Relaxed structures: amorphous La77Lu23 oxynitride with 14% N

A learned potential made each cell by melting and quenching, and DFT then relaxed it at 0 K.

A cell of the glass, with its volume free (La32Lu10N8O51), relaxed in r2SCAN+rVV10:
101
Lattice="12.1225 0 0 0 12.1225 0 0 0 12.1225" pbc="T T T"
Lu 10.074 2.235 0.005
O 7.741 7.159 0.247
O 2.814 10.32 0.172
La 12.06 4.984 0.318
La 9.928 8.183 0.304
La 1.99 8.055 0.604
La 11.463 11.098 0.627
O 5.313 0.175 0.87
La 2.96 1.009 1.105
N 4.198 3.14 1.275
O 4.293 8.025 1.449
O 11.954 8.927 1.442
Lu 4.569 10.25 1.445
O 9.354 10.378 1.406
La 6.42 2.217 1.625
O 10.5 6.338 1.584
N 10.945 3.26 1.657
O 1.485 5.875 1.882
O 0.739 0.05 1.999
N 7.419 4.526 2.084
La 6.704 6.885 2.334
La 7.582 10.907 2.85
O 3.521 11.498 2.932
La 3.054 4.441 3.018
O 2.123 8.65 3.041
O 2.327 2.181 3.243
La 9.687 4.739 3.243
La 0.06 1.99 3.262
O 5.873 9.206 3.321
La 0.133 7.3 3.37
O 4.785 6.065 3.592
Lu 3.98 8.038 3.671
N 6.598 0.834 3.857
La 1.459 10.798 3.909
O 7.801 6.647 4.239
La 4.232 1.029 4.519
La 6.315 4.337 4.549
O 11.364 3.631 4.679
O 8.323 10.278 4.898
O 4.205 3.435 5.023
O 11.898 0.52 5.07
N 10.773 6.547 5.093
O 0.356 9.069 5.136
O 8.459 3.712 5.216
O 1.895 5.765 5.237
La 6.539 8.374 5.64
O 4.044 8.83 5.768
La 10.253 9.032 5.79
O 2.653 11.655 5.792
Lu 12.092 5.094 6.108
La 7.253 0.034 6.251
La 10.161 2.222 6.298
La 8.739 5.704 6.435
O 6.259 5.807 6.355
Lu 1.188 0.978 6.651
Lu 3.104 4.337 6.655
La 1.998 7.896 6.665
O 4.991 0.597 6.836
O 1.412 3.129 6.889
O 8.46 7.975 6.914
O 6.32 10.184 7.1
Lu 4.234 10.673 7.199
O 10.551 4.214 7.392
N 8.603 1.184 7.839
O 11.609 1.201 7.946
O 3.202 6.143 7.878
O 0.162 6.578 8.03
O 10.467 9.762 7.998
O 4.203 3.566 8.394
O 2.122 0.602 8.537
La 5.601 5.663 8.522
Lu 4.168 1.431 8.753
O 8.034 4.997 8.753
N 1.868 8.868 8.835
La 8.055 8.935 8.976
O 6.053 7.814 9.205
La 10.28 11.826 9.157
La 10.417 5.533 9.291
Lu 11.788 8.58 9.333
O 4.434 11.303 9.3
La 7.819 2.695 9.38
Lu 1.89 6.412 9.603
La 0.759 2.33 9.675
O 5.818 1.792 10.014
O 9.78 7.737 10.067
La 2.208 10.838 10.06
O 8.345 10.941 10.086
O 1.427 4.433 10.438
O 11.897 10.261 10.611
O 2.774 1.772 10.903
N 10.214 3.943 10.908
O 5.93 5.111 10.934
La 6.297 11.725 10.871
O 11.375 0.933 11.047
O 0.22 7.073 11.018
La 3.874 3.947 11.205
O 3.328 6.564 11.164
La 5.428 7.626 11.392
O 7.956 2.102 11.91
La 8.002 4.889 11.931
O 6.033 9.757 12.067

A cell of the glass, with its volume free (La31Lu9N8O48), relaxed in r2SCAN+rVV10:
96
Lattice="12.1366 0 0 0 12.1366 0 0 0 12.1366" pbc="T T T"
O 7.556 5.136 0.235
La 5.126 5.33 0.161
La 11.578 5.271 0.162
La 8.683 7.37 0.193
O 1.069 9.466 0.325
La 2.175 2.991 0.377
La 10.611 1.528 0.749
O 4.973 3.034 0.682
O 6.535 10.534 0.835
N 4.146 7.539 1.047
Lu 1.926 7.512 1.128
O 0.49 0.247 1.176
O 3.456 11.984 1.388
O 1.266 5.389 1.616
O 9.962 5.791 1.684
O 9.519 11.59 1.725
O 9.807 8.555 1.947
La 11.675 10.195 1.955
O 6.297 1.032 2.232
O 9.403 2.634 2.349
O 2.675 2.882 2.629
La 8.111 4.563 2.641
O 5.68 5.24 2.6
O 0.661 8.088 2.797
La 5.095 11.146 2.867
La 5.043 2.793 3.07
Lu 4.895 7.247 3.092
La 1.866 0.66 3.231
La 8.422 9.699 3.365
La 8.276 1.016 3.477
La 10.795 6.895 3.633
La 1.775 4.786 3.711
O 0.769 10.72 3.909
O 6.622 8.223 4.049
O 4.034 9.436 4.014
O 4.007 0.771 4.207
N 3.152 6.603 4.243
Lu 2.017 8.768 4.329
O 7.114 2.847 4.449
O 8.938 5.666 4.438
O 6.719 11.083 4.657
O 9.576 11.568 4.733
N 9.734 8.622 5.011
O 0.088 5.45 5.11
O 1.563 2.059 5.184
La 7.849 7.076 5.77
Lu 5.211 9.713 5.87
La 11.312 10.197 5.861
Lu 3.967 6.169 6.168
N 1.047 8.733 6.224
Lu 3.365 1.014 6.31
Lu 8.156 11.188 6.313
O 5.929 5.386 6.491
La 6.895 3.146 6.811
La 0.771 3.36 6.895
Lu 0.511 6.69 6.863
O 4.429 8.011 6.949
N 3.96 11.128 7.026
O 4.966 2.04 7.235
O 7.612 0.788 7.324
O 2.291 5.387 7.263
O 6.884 9.767 7.325
O 9.791 10.803 7.748
O 2.245 2.142 7.932
O 11.658 5.04 7.993
N 8.366 6.904 8.099
La 2.552 9.454 8.117
La 5.652 11.852 8.636
O 8.623 3.155 8.738
La 5.997 6.718 8.775
O 0.828 7.638 8.799
La 9.695 5.314 8.971
La 9.187 0.758 9.081
La 8.521 9.148 9.067
La 3.996 2.938 9.362
La 2.367 6.202 9.724
O 1.087 10.455 9.671
N 5.727 4.679 9.798
O 3.932 7.846 9.797
O 7.582 11.166 9.9
O 5.867 1.655 10.053
La 11.921 8.732 10.553
O 4.302 11.05 10.576
O 6.936 7.971 10.704
La 7.391 3.279 10.811
O 10.241 6.67 10.841
O 3.087 1.498 11.059
O 3.036 4.515 11.106
O 9.667 9.58 11.215
N 8.906 1.14 11.319
O 0.976 6.881 11.463
La 2.043 11.536 11.492
La 5.084 9.076 11.554
O 12.021 3.109 11.876
Lu 8.398 11.17 11.993
La 5.22 0.748 12.122

A cell of the glass, with its volume free (La31Lu9N8O48), relaxed in r2SCAN+rVV10:
96
Lattice="11.7205 0 0 0 11.7205 0 0 0 11.7205" pbc="T T T"
O 2.276 7.118 0.214
N 2.107 4.17 0.278
La 0.172 8.068 0.793
O 8.074 4.65 0.891
O 9.648 11.556 0.902
La 8.81 2.079 1.029
O 6.838 7.665 1.007
O 4.858 4.842 1.149
O 6.454 1.889 1.293
O 10.813 5.623 1.297
O 9.62 8.617 1.491
N 6.688 10.725 1.451
O 1.314 10.159 1.628
N 0.144 1.952 1.685
La 5.129 9.002 1.739
La 2.643 5.752 2.014
La 8.828 6.566 2.432
La 6.25 3.792 2.645
La 11.414 11.622 2.623
La 2.537 1.839 2.677
Lu 5.76 0.514 2.903
O 0.953 7.436 3.011
La 11.171 4.01 3.118
La 8.484 10.096 3.138
O 3.895 7.53 3.261
O 8.958 2.791 3.404
O 4.389 10.693 3.523
O 1.813 3.835 3.564
La 2.297 9.339 3.57
N 4.671 2.319 3.888
O 7.098 5.548 3.874
O 6.722 8.833 3.901
O 1.605 0.16 4.073
N 10.097 5.73 4.267
O 9.992 8.822 4.376
O 9.921 11.648 4.524
O 7.046 0.453 4.58
La 5.582 6.986 4.839
Lu 11.462 7.34 4.837
Lu 8.966 1.654 5.308
La 2.629 3.815 5.737
La 8.51 4.949 5.702
La 5.762 10.244 5.656
N 1.218 8.936 5.807
Lu 5.715 1.879 5.886
O 3.962 5.724 6.079
O 1.108 5.774 6.065
O 10.464 3.169 6.248
La 10.076 10.094 6.326
O 7.437 2.944 6.418
La 2.074 11.036 6.456
Lu 2.564 7.341 6.598
O 4.263 8.736 6.581
O 6.91 6.368 6.697
O 7.735 9.649 6.797
O 1.878 1.811 7.007
O 4.417 3.04 7.066
O 10.392 7.507 7.191
N 5.587 0.258 7.437
O 9.18 0.769 7.455
La 11.187 5.272 7.604
O 0.081 11.168 7.562
La 11.523 1.753 7.879
La 5.24 5.065 8.046
La 8.066 7.636 8.281
Lu 7.547 11.171 8.349
O 8.981 4.962 8.441
La 3.662 1.426 8.636
O 2.303 7.403 8.682
La 0.189 8.704 8.795
O 2.828 10.797 8.816
La 8.067 2.785 8.878
O 9.405 9.821 9.12
La 4.422 8.98 9.211
O 5.763 6.982 9.339
O 0.323 4.181 9.463
O 3.508 4.523 9.49
O 6.572 9.832 9.736
O 6.228 3.72 9.9
O 0.661 1.074 10.075
O 7.928 0.737 10.154
O 11.593 6.859 10.18
Lu 1.867 5.729 10.286
La 10.326 11.609 10.393
O 8.475 7.045 10.55
O 9.958 2.735 10.781
O 0.134 9.839 10.766
La 9.969 5.263 10.882
N 3.704 1.343 11.129
La 2.181 11.116 11.207
La 5.851 0.172 11.278
Lu 4.037 3.509 11.293
La 6.468 5.873 11.322
Lu 0.534 2.786 11.353
O 4.212 9.966 11.402
La 8.186 9.211 11.48

A cell of the glass, with its volume free (La32Lu10N8O51), relaxed in r2SCAN+rVV10:
101
Lattice="12.0371 0 0 0 12.0371 0 0 0 12.0371" pbc="T T T"
O 4.515 10.533 0.258
Lu 8.563 10.676 0.349
O 7.127 0.507 0.428
N 10.457 6.067 0.456
O 9.99 9.037 0.481
La 1.963 9.74 0.589
O 7.064 9.075 0.806
O 6.459 5.873 0.865
La 8.376 7.157 1.131
La 11.628 0.969 1.203
O 1.842 4.555 1.204
O 3.598 7.968 1.385
O 1.893 1.571 1.529
La 3.969 0.558 1.612
O 10.893 3.098 1.997
O 0.257 10.858 2.017
O 0.58 7.856 2.186
La 11.915 5.485 2.292
La 5.235 9.449 2.316
O 9.114 11.229 2.421
N 4.94 2.519 2.619
O 3.045 10.581 2.632
La 7.517 0.9 2.701
La 6.203 4.466 2.808
La 10.706 9.319 2.841
La 2.728 3.464 3.07
O 5.756 11.632 3.119
O 4.281 5.432 3.43
La 2.6 7.488 3.507
O 8.785 7.742 3.464
O 7.929 2.985 3.89
La 1.338 11.307 4
N 1.675 5.45 4.19
La 10.329 2.937 4.281
O 2.656 1.26 4.41
O 10.724 5.277 4.464
O 11.659 1.055 4.623
O 5.323 8.755 4.563
La 4.833 1.016 4.998
O 11.27 10.077 5
Lu 8.92 6.32 5.164
O 2.037 9.232 5.153
La 7.51 9.303 5.159
O 6.843 5.576 5.323
O 7.649 11.53 5.712
La 4.054 5.219 5.801
Lu 0.456 5.412 5.886
La 10.093 11.859 6.102
N 4.877 3.027 6.224
O 9.252 2.061 6.306
La 7.214 3.483 6.29
La 1.491 1.514 6.506
La 4.067 9.428 6.491
O 11.969 3.38 6.706
Lu 0.531 9.287 6.677
N 8.813 7.822 6.769
O 9.113 4.994 6.981
N 4.246 11.93 7.017
O 4.246 7.147 7.142
N 0.193 7.174 7.123
O 2.224 5.004 7.288
O 6.46 9.311 7.333
O 0.455 11.642 7.31
La 6.572 6.814 7.697
Lu 10.128 3.326 7.777
La 6.464 11.585 7.862
Lu 10.398 6.626 8.072
O 2.235 9.342 8.063
O 6.251 4.537 8.344
O 9.733 11.235 8.293
La 4.515 2.718 8.707
Lu 1.03 4.002 8.705
N 2.032 2.064 8.787
La 2.364 7.077 8.778
La 8.751 9.283 8.926
O 11.02 4.785 9.154
La 2.722 11.488 9.163
O 9.842 2.098 9.437
O 6.446 1.344 9.476
O 4.843 10.557 9.498
O 10.528 8.035 9.631
La 11.424 0.304 9.714
O 7.345 7.304 9.876
O 4.391 6.962 10.203
O 1.822 5.066 10.283
O 7.447 10.639 10.398
Lu 8.251 1.486 10.712
La 6.438 4.946 10.746
O 4.421 3.948 10.826
La 5.646 8.739 10.839
O 1.087 11.228 10.926
O 3.822 1.001 11.027
Lu 5.601 11.921 11.006
O 1.522 7.848 11.211
O 0.017 2.214 11.278
La 2.3 2.75 11.447
O 8.188 3.453 11.432
La 10.458 3.967 11.385
Lu 11.393 7.739 11.514
O 9.892 0.216 11.575
La 3.139 6.11 12.001

A cell of the glass, with its volume free (La31Lu9N8O48), relaxed in r2SCAN+rVV10:
96
Lattice="11.7488 0 0 0 11.7488 0 0 0 11.7488" pbc="T T T"
Lu 1.199 4.028 0.203
O 1.511 0.033 0.285
O 4.576 8.422 0.252
Lu 3.034 9.97 0.282
O 10.295 10.519 0.256
O 7.282 7.955 0.537
La 8.425 0.381 1.022
La 5.499 6.321 1.229
La 9.519 4.113 1.254
Lu 3.133 1.215 1.457
La 0.853 7.192 1.525
Lu 6.02 9.669 1.621
O 10.631 1.161 1.677
O 7.858 2.457 1.837
O 1.855 2.907 1.905
O 2.807 5.898 1.857
O 7.647 5.389 1.976
N 4.344 11.138 1.98
O 11.535 4.833 2.143
La 11.706 10.537 2.154
O 10.459 8.251 2.329
O 2.017 9.188 2.378
O 4.586 2.332 2.942
O 7.331 11.005 2.947
O 1.807 0.527 3.158
La 8.123 7.206 3.318
N 5.904 8.197 3.273
La 0.183 2.012 3.387
O 5.122 5.277 3.403
Lu 5.661 0.561 3.504
La 3.154 4.065 3.478
La 6.859 3.713 3.634
La 3.695 7.3 3.762
La 2.893 10.573 4.135
O 9.24 4.497 4.249
N 11.153 11.262 4.421
O 1.011 7.319 4.504
La 11.533 5.37 4.551
O 6.917 1.67 4.895
O 1.216 3.545 4.937
La 8.896 0.237 5.009
La 10.902 8.886 5.169
O 4.857 11.301 5.181
La 6.442 9.368 5.369
O 3.211 5.777 5.624
N 7.578 6.96 5.619
O 3.677 8.664 5.64
Lu 8.601 5.093 6.204
N 8.699 9.945 6.239
O 6.591 4.229 6.296
O 10.392 6.458 6.296
Lu 1.969 7.613 6.625
La 0.243 0.179 6.753
La 5.421 6.331 6.835
N 0.564 9.386 6.854
N 9.525 1.093 7.132
La 6.047 2.099 7.154
La 2.307 4.078 7.278
O 2.394 0.082 7.415
La 8.712 7.95 7.635
O 5.938 8.748 7.578
La 4.078 10.334 7.723
O 0.661 2.504 7.941
O 3.903 2.458 8.147
O 1.308 6.076 8.081
O 6.269 0.012 8.322
O 9.21 4.594 8.287
O 4.128 5.325 8.435
O 2.885 8.325 8.525
La 8.546 11.295 8.652
La 10.279 2.526 8.776
O 7.025 6.66 8.791
La 11.116 5.757 9.337
La 0.721 9.445 9.284
O 11.734 11.737 9.287
La 2.251 1.192 9.498
O 6.412 2.852 9.46
O 10.659 7.934 9.473
O 8.244 9.168 9.656
Lu 4.42 3.699 9.925
La 7.51 4.882 9.982
O 2.312 4.067 10.132
La 2.825 6.595 10.072
La 6.098 8.604 10.071
N 3.792 10.934 10.066
La 5.598 0.588 10.543
O 9.168 1.068 10.48
O 5.275 5.405 10.954
O 11.416 2.881 11.075
O 9.412 5.608 11.178
O 0.726 5.992 11.247
Lu 11.242 0.689 11.32
O 3.883 2.029 11.299
O 1.558 8.553 11.321
La 9.421 8.318 11.562
O 6.863 10.745 11.615

A cell of the glass, with its volume free (La32Lu10N8O51), relaxed in r2SCAN+rVV10:
101
Lattice="12.023 0 0 0 12.023 0 0 0 12.023" pbc="T T T"
O 0.141 0.73 0.12
La 9.221 7.63 0.081
La 5.454 9.068 0.131
La 4.794 2.604 0.178
O 11.903 3.841 0.306
O 2.954 3.935 0.338
Lu 7.71 4.276 0.406
La 7.362 0.177 0.473
La 2.222 11.132 0.595
O 11.372 6.742 0.887
N 7.914 9.512 0.863
La 10.66 10.908 0.953
O 9.328 3.219 1.503
O 5.983 4.359 1.703
Lu 10.639 4.878 1.757
O 8.651 5.951 1.751
O 4.121 10.242 1.761
O 5.359 7.267 1.914
La 0.997 8.074 1.928
N 9.097 0.051 2.041
O 5.743 1.396 1.968
La 1.379 2.675 2.051
La 3.738 5.56 2.212
O 0.487 10.378 2.329
O 2.228 0.576 2.443
O 3.426 3.276 2.991
Lu 6.993 6.232 3.087
La 8.023 10.21 3.24
La 4.261 0.188 3.438
O 11.91 4.477 3.403
O 2.695 7.368 3.415
Lu 5.603 3.089 3.539
O 11.878 1.551 3.636
La 9.422 1.729 3.747
La 4.685 8.798 3.74
O 11.968 7.93 4.043
Lu 0.973 11.759 3.991
O 7.026 8.199 4.06
O 6.011 10.825 4.145
O 5.379 5.211 4.202
O 7.549 2.944 4.306
O 2.848 10.423 4.606
O 8.325 5.987 4.835
La 10.63 6.317 4.88
O 8.696 11.649 5.106
O 5.072 1.538 5.226
La 0.365 3.121 5.444
La 1.724 8.48 5.427
O 1.856 1.148 5.702
O 0.383 10.493 5.701
N 10.134 2.786 5.939
O 4.231 8.032 5.97
Lu 7.664 7.866 6.094
La 7.884 4.136 6.2
La 10.226 10.222 6.239
La 6.565 11.83 6.314
La 4.638 5.667 6.409
O 2.65 4.139 6.528
N 9.78 7.877 6.587
O 11.61 5.521 6.756
La 3.856 2.272 7.102
La 2.201 11.31 7.064
O 6.8 6.373 7.24
O 7.062 9.647 7.307
O 5.713 3.647 7.38
O 4.477 11.422 7.72
La 9.706 1.761 7.941
La 1.621 5.763 7.972
O 2.031 9.041 7.995
O 7.452 0.995 8.187
La 4.619 8.721 8.235
N 10.183 11.254 8.236
O 8.412 3.906 8.535
N 3.789 6.55 8.507
La 10.251 6.649 8.483
O 2.031 0.462 9.056
Lu 6.672 2.736 9.271
La 8.191 10.413 9.415
La 7.168 6.131 9.507
O 11.409 1.922 9.609
O 4.633 2.036 9.589
O 0.148 7.015 9.675
N 1.821 4.575 9.821
O 8.82 8.113 9.794
La 11.804 11.569 9.798
Lu 4.236 11.912 9.864
Lu 1.764 8.554 10.225
O 5.668 7.664 10.353
La 1.64 2.409 10.474
La 3.936 5.707 10.644
O 3.44 9.943 10.587
O 6.139 11.127 10.692
O 6.076 4.445 10.766
O 9.55 11.803 11.045
O 8.843 5.548 11.075
Lu 0.676 5.702 11.345
O 7.614 2.278 11.356
O 0.448 9.792 11.356
O 3.287 0.894 11.669
La 10.21 2.107 11.658
N 2.288 7.083 11.919
